Relaxed surfaces of BaHfN2 (P4/nmm)

Miller indices refer to the conventional cell with roughly a = 4.1 Å, c = 8.3 Å. A slab's termination, or an adsorbate's site, needn't be the most stable one. Unless it was free, the lattice is the bulk crystal's, which may come from another functional.

A (001) slab (4 Ba, 4 Hf and 8 N atoms), relaxed in PBEsol:
16
Lattice="4.1061 0 0 0 4.1061 0 0 0 29.8973" pbc="T T F"
Ba 1.027 1.027 7.844
N 3.08 3.08 8.116
Hf 3.08 3.08 10.081
N 3.08 1.027 10.796
N 1.027 3.08 10.796
Hf 1.027 1.027 11.507
N 1.027 1.027 13.483
Ba 3.08 3.08 13.687
Ba 1.027 1.027 16.21
N 3.08 3.08 16.414
Hf 3.08 3.08 18.39
N 3.08 1.027 19.101
N 1.027 3.08 19.101
Hf 1.027 1.027 19.816
N 1.027 1.027 21.781
Ba 3.08 3.08 22.053
